Relaxed surfaces of CuMn2AlO6 (C2/c)

Miller indices refer to the conventional cell with roughly a = 5.1 Å, b = 8.5 Å, c = 10.3 Å, beta = 105.8°. A slab's termination, or an adsorbate's site, needn't be the most stable one. Unless it was free, the lattice is the bulk crystal's, which may come from another functional.

A (001) slab with CO added as an adsorbate (4 Al, 1 C, 4 Cu, 8 Mn and 25 O atoms), relaxed in r2SCAN+U with the first 13 atoms held:
42
Lattice="5.0984 0 0 0 8.549 0 0 0 24.1539" pbc="T T F"
Cu 1.51 0.459 6.122
O 5.031 0.461 7.299
O 2.247 1.87 7.402
O 4.895 3.322 7.428
O 2.29 4.747 7.378
O 4.845 6.151 7.434
O 2.331 7.591 7.418
Mn 3.193 3.309 8.254
Mn 0.647 4.757 8.338
Al 3.164 6.153 8.324
Mn 0.623 7.565 8.327
Mn 3.165 0.489 8.405
Al 0.591 1.906 8.407
O 4.026 1.921 9.281
O 1.546 3.36 9.332
O 3.926 4.734 9.335
O 1.499 6.149 9.292
O 4.088 7.617 9.348
O 1.248 0.44 9.445
Cu 5.047 0.006 10.849
Cu 2.612 4.288 10.803
O 1.3 3.868 12.172
O 0.998 0.943 12.31
O 3.553 5.232 12.298
O 1.042 6.714 12.348
O 3.725 8.131 12.322
O 3.609 2.384 12.369
Al 1.942 2.405 13.24
Mn 4.475 3.816 13.252
Mn 1.908 5.287 13.306
Al 4.482 6.693 13.333
Mn 1.896 8.098 13.313
Mn 4.448 1 13.392
O 2.75 0.986 14.217
O 0.3 2.444 14.224
O 0.23 5.243 14.214
O 2.795 6.699 14.205
O 2.547 3.844 14.347
O 0.256 8.111 14.271
Cu 1.147 3.79 15.713
C 0.75 3.78 17.419
O 0.478 3.754 18.522

A (001) slab (4 Al, 4 Cu, 8 Mn and 24 O atoms), relaxed in r2SCAN+U with the first 13 atoms held:
40
Lattice="5.0984 0 0 0 8.549 0 0 0 24.1539" pbc="T T F"
Cu 1.51 0.459 6.122
O 5.031 0.461 7.299
O 2.247 1.87 7.402
O 4.895 3.322 7.428
O 2.29 4.747 7.378
O 4.845 6.151 7.434
O 2.331 7.591 7.418
Mn 3.193 3.309 8.254
Mn 0.647 4.757 8.338
Al 3.164 6.153 8.324
Mn 0.623 7.565 8.327
Mn 3.165 0.489 8.405
Al 0.591 1.906 8.407
O 4.026 1.919 9.282
O 1.544 3.358 9.333
O 3.926 4.733 9.335
O 1.499 6.15 9.293
O 4.089 7.616 9.348
O 1.25 0.441 9.446
Cu 5.045 0.012 10.847
Cu 2.604 4.294 10.802
O 1.298 3.869 12.2
O 1.004 0.952 12.315
O 3.558 5.244 12.299
O 3.72 8.124 12.312
O 3.621 2.392 12.365
O 1.049 6.71 12.354
Al 1.958 2.406 13.243
Mn 4.482 3.823 13.242
Mn 1.924 5.295 13.319
Al 4.481 6.704 13.325
Mn 1.899 8.102 13.311
Mn 4.452 0.999 13.39
O 2.752 0.988 14.219
O 0.303 2.44 14.246
O 0.22 5.267 14.227
O 2.801 6.708 14.214
O 2.615 3.851 14.348
O 0.258 8.112 14.271
Cu 1.044 3.814 15.534

A (001) slab with H2O added as an adsorbate (4 Al, 4 Cu, 2 H, 8 Mn and 25 O atoms), relaxed in r2SCAN+U with the first 13 atoms held:
43
Lattice="5.0984 0 0 0 8.549 0 0 0 24.1539" pbc="T T F"
Cu 1.51 0.459 6.122
O 5.031 0.461 7.299
O 2.247 1.87 7.402
O 4.895 3.322 7.428
O 2.29 4.747 7.378
O 4.845 6.151 7.434
O 2.331 7.591 7.418
Mn 3.193 3.309 8.254
Mn 0.647 4.757 8.338
Al 3.164 6.153 8.324
Mn 0.623 7.565 8.327
Mn 3.165 0.489 8.405
Al 0.591 1.906 8.407
O 4.025 1.919 9.277
O 1.549 3.361 9.333
O 3.926 4.734 9.337
O 1.498 6.153 9.294
O 4.087 7.614 9.348
O 1.255 0.437 9.439
Cu 2.641 4.289 10.829
Cu 5.081 8.476 10.849
O 1.354 3.787 12.209
O 1.079 0.814 12.286
O 3.7 2.281 12.35
O 3.787 7.987 12.35
O 3.599 5.128 12.381
O 1.112 6.587 12.411
Al 2.008 2.299 13.122
Mn 4.534 3.716 13.327
Mn 1.985 7.972 13.318
Mn 4.524 0.902 13.367
Mn 1.95 5.163 13.423
Al 4.541 6.571 13.38
O 2.822 0.901 14.215
O 0.374 2.288 14.21
O 0.268 5.151 14.263
O 2.853 6.611 14.285
O 0.336 8.039 14.334
O 2.648 3.662 14.39
Cu 1.9 2.501 15.696
H 0.819 0.383 15.908
O 1.218 0.916 16.641
H 1.94 0.363 16.959

A (001) slab with H2O added as an adsorbate (4 Al, 4 Cu, 2 H, 8 Mn and 25 O atoms), relaxed in r2SCAN+U with the first 13 atoms held:
43
Lattice="5.0984 0 0 0 8.549 0 0 0 24.1539" pbc="T T F"
Cu 1.51 0.459 6.122
O 5.031 0.461 7.299
O 2.247 1.87 7.402
O 4.895 3.322 7.428
O 2.29 4.747 7.378
O 4.845 6.151 7.434
O 2.331 7.591 7.418
Mn 3.193 3.309 8.254
Mn 0.647 4.757 8.338
Al 3.164 6.153 8.324
Mn 0.623 7.565 8.327
Mn 3.165 0.489 8.405
Al 0.591 1.906 8.407
O 4.025 1.919 9.278
O 1.548 3.361 9.335
O 3.926 4.735 9.337
O 1.498 6.152 9.293
O 4.087 7.61 9.347
O 1.253 0.437 9.442
Cu 2.617 4.3 10.823
Cu 5.059 8.492 10.842
O 1.309 3.822 12.194
O 1.034 0.848 12.272
O 3.649 2.319 12.338
O 3.74 8.024 12.333
O 3.552 5.164 12.364
O 1.064 6.621 12.396
Al 1.956 2.332 13.118
Mn 4.489 3.752 13.311
Mn 1.937 8.009 13.305
Mn 4.476 0.938 13.351
Mn 1.901 5.198 13.407
Al 4.495 6.608 13.364
O 2.773 0.936 14.204
O 0.328 2.321 14.191
O 0.222 5.186 14.247
O 2.806 6.647 14.266
O 0.287 8.075 14.316
O 2.6 3.7 14.375
Cu 1.895 2.565 15.704
H 0.807 0.462 15.914
O 1.184 1 16.653
H 1.89 0.449 17.008

A (001) slab with H2O added as an adsorbate (4 Al, 4 Cu, 2 H, 8 Mn and 25 O atoms, net moment 1.9 μB), relaxed in r2SCAN+U with the first 13 atoms held:
43
Lattice="5.0984 0 0 0 8.549 0 0 0 24.1539" pbc="T T F"
Cu 1.51 0.459 6.122
O 5.031 0.461 7.299
O 2.247 1.87 7.402
O 4.895 3.322 7.428
O 2.29 4.747 7.378
O 4.845 6.151 7.434
O 2.331 7.591 7.418
Mn 3.193 3.309 8.254
Mn 0.647 4.757 8.338
Al 3.164 6.153 8.324
Mn 0.623 7.565 8.327
Mn 3.165 0.489 8.405
Al 0.591 1.906 8.407
O 4.023 1.927 9.277
O 1.547 3.364 9.337
O 3.918 4.735 9.344
O 1.498 6.148 9.299
O 4.087 7.606 9.347
O 1.24 0.44 9.443
Cu 2.592 4.299 10.812
Cu 0 8.469 10.851
O 1.282 3.803 12.176
O 0.999 0.839 12.308
O 3.643 2.301 12.305
O 3.873 8.023 12.31
O 3.52 5.134 12.363
O 1.017 6.581 12.472
Al 1.935 2.308 13.059
Mn 4.43 0.95 13.34
Mn 4.458 3.736 13.314
Mn 1.945 7.985 13.328
Mn 1.866 5.171 13.421
Al 4.446 6.557 13.379
O 2.757 0.971 14.196
O 0.303 2.327 14.191
O 0.187 5.139 14.272
O 2.799 6.564 14.278
O 2.56 3.628 14.367
O 0.042 8.063 14.465
H 0.134 8.312 15.403
Cu 1.748 2.452 15.631
O 1.007 1.282 16.774
H 1.671 0.832 17.307

A (001) slab (4 Al, 4 Cu, 8 Mn and 24 O atoms), relaxed in r2SCAN+U with the first 13 atoms held:
40
Lattice="5.0984 0 0 0 8.549 0 0 0 24.1539" pbc="T T F"
Cu 1.51 0.459 6.122
O 5.031 0.461 7.299
O 2.247 1.87 7.402
O 4.895 3.322 7.428
O 2.29 4.747 7.378
O 4.845 6.151 7.434
O 2.331 7.591 7.418
Mn 3.193 3.309 8.254
Mn 0.647 4.757 8.338
Al 3.164 6.153 8.324
Mn 0.623 7.565 8.327
Mn 3.165 0.489 8.405
Al 0.591 1.906 8.407
O 4.025 1.919 9.279
O 1.547 3.361 9.333
O 3.929 4.736 9.333
O 1.5 6.151 9.294
O 4.087 7.613 9.349
O 1.249 0.438 9.446
Cu 2.614 4.314 10.807
Cu 5.045 8.512 10.849
O 1.298 3.819 12.176
O 1.029 0.862 12.294
O 3.56 5.172 12.339
O 3.725 8.053 12.349
O 3.67 2.304 12.353
O 1.07 6.641 12.377
Al 1.968 2.342 13.072
Mn 4.496 3.753 13.314
Al 4.488 6.609 13.345
Mn 1.913 8.008 13.332
Mn 4.481 0.926 13.397
Mn 1.91 5.201 13.384
O 0.342 2.32 14.243
O 0.226 5.186 14.225
O 2.75 0.96 14.261
O 2.627 3.719 14.327
O 2.801 6.638 14.252
O 0.272 8.044 14.291
Cu 1.894 2.37 15.556
